Relaxed structures: Pm-3m PrCd(111) on P63/mmc MoS2(0001)

1 cell of PrCd(111) on 3 of MoS2(0001), with [1-10] along [1-100]; the film is strained by +1.0% and +1.0% in the plane and −0.7% along its normal. The learned potential PET-MAD placed the film on the substrate, for up to three pairs of terminations. DFT then relaxed up to 6 Å on each side of the interface, with the rest of the substrate held and the rest of the film rigid, and the same atoms of each slab alone.

The interface (6 Cd, 12 Mo, 6 Pr and 24 S atoms), relaxed in r2SCAN+rVV10:
48
Lattice="0 5.4989 0 -4.7622 -2.7494 0 0 0 50.4" pbc="T T F"
S -3.176 -1.832 7.139
S -1.589 0.918 7.139
S -0.001 3.667 7.139
Mo -1.59 -0.916 8.694
Mo -3.177 1.833 8.694
Mo -0.002 1.833 8.694
S -3.177 -1.831 10.25
S -1.589 0.918 10.25
S -0.002 3.668 10.25
S -1.587 -0.916 13.3
S -3.175 1.833 13.3
S 0 1.833 13.3
Mo -3.175 -1.833 14.855
Mo -1.587 0.916 14.855
Mo 0 3.666 14.855
S -1.587 -0.916 16.411
S -3.175 1.833 16.411
S 0 1.833 16.411
S -3.175 -1.833 19.501
S -1.587 0.916 19.501
S 0 3.666 19.501
Mo -1.587 -0.916 21.057
Mo -3.175 1.833 21.057
Mo 0 1.833 21.057
S -3.175 -1.833 22.612
S -1.587 0.916 22.612
S 0 3.666 22.612
S -4.757 -0.916 25.681
S -1.594 -0.917 25.677
S -3.174 1.844 25.677
Mo -3.172 -1.831 27.241
Mo -4.761 0.925 27.234
Mo -1.591 0.915 27.228
S -1.556 -0.896 28.825
S -3.174 1.803 28.827
S -0.03 1.853 28.824
Pr -3.173 -1.823 31.054
Cd -0.002 3.675 32.298
Pr -1.585 0.923 33.395
Cd -3.168 -1.815 34.424
Pr -0.001 3.676 35.607
Cd -1.59 0.923 36.632
Pr -3.178 -1.827 37.736
Cd -0.004 3.677 38.91
Pr -1.594 0.925 39.936
Cd -3.179 -1.823 41.306
Pr -0.005 3.675 42.227
Cd -1.59 0.924 43.078

The strained slab of Pm-3m PrCd(111) alone (6 Cd and 6 Pr atoms), relaxed in r2SCAN+rVV10:
12
Lattice="0 5.4989 0 -4.7622 -2.7494 0 0 0 25.6" pbc="T T F"
Pr -3.198 3.632 6.98
Cd -0.027 3.626 7.869
Pr -1.59 0.921 9.047
Cd -3.172 -1.815 10.16
Pr 0 3.679 11.231
Cd -1.592 0.925 12.323
Pr -3.18 -1.824 13.427
Cd -0.005 3.68 14.601
Pr -1.596 0.927 15.627
Cd -3.181 -1.82 16.997
Pr -0.007 3.678 17.918
Cd -1.591 0.926 18.769

The interface (6 Cd, 12 Mo, 6 Pr and 24 S atoms), relaxed in r2SCAN+rVV10:
48
Lattice="0 5.4989 0 -4.7622 -2.7494 0 0 0 50.4" pbc="T T F"
S -3.176 -1.832 7.425
S -1.589 0.918 7.425
S -0.001 3.667 7.425
Mo -1.59 -0.916 8.98
Mo -3.177 1.833 8.98
Mo -0.002 1.833 8.98
S -3.177 -1.831 10.536
S -1.589 0.918 10.536
S -0.002 3.668 10.536
S -1.587 -0.916 13.586
S -3.175 1.833 13.586
S 0 1.833 13.586
Mo -3.175 -1.833 15.141
Mo -1.587 0.916 15.141
Mo 0 3.666 15.141
S -1.587 -0.916 16.697
S -3.175 1.833 16.697
S 0 1.833 16.697
S -3.175 -1.833 19.787
S -1.587 0.916 19.787
S 0 3.666 19.787
Mo -1.587 -0.916 21.343
Mo -3.175 1.833 21.343
Mo 0 1.833 21.343
S -3.175 -1.833 22.898
S -1.587 0.916 22.898
S 0 3.666 22.898
S -4.755 -0.917 25.928
S -3.169 1.829 25.924
S -1.576 4.578 25.923
Mo -4.752 0.918 27.488
Mo -1.585 0.911 27.478
Mo -3.163 3.661 27.477
S -4.747 -0.915 29.07
S -3.174 1.836 29.074
S -1.577 4.572 29.072
Cd -1.567 0.937 31.291
Pr -3.16 -1.819 31.509
Cd 0 3.66 32.951
Pr -1.576 0.918 34.245
Cd -3.154 -1.818 35.064
Pr -4.751 0.923 36.347
Cd -1.577 0.923 37.45
Pr -3.169 -1.827 38.589
Cd -4.754 0.928 39.742
Pr -1.577 0.925 40.85
Cd -3.16 3.673 41.939
Pr -4.75 0.923 42.949

The strained slab of Pm-3m PrCd(111) alone (6 Cd and 6 Pr atoms), relaxed in r2SCAN+rVV10:
12
Lattice="0 5.4989 0 -4.7622 -2.7494 0 0 0 25.6" pbc="T T F"
Cd -1.555 0.92 6.931
Pr -3.148 3.661 7.821
Cd -4.732 0.917 8.705
Pr -1.551 0.931 10.016
Cd -3.137 3.684 11.072
Pr -4.726 0.934 12.166
Cd -1.552 0.934 13.27
Pr -3.144 3.683 14.408
Cd -4.729 0.938 15.561
Pr -1.552 0.936 16.669
Cd -3.135 3.684 17.758
Pr -4.725 0.934 18.768
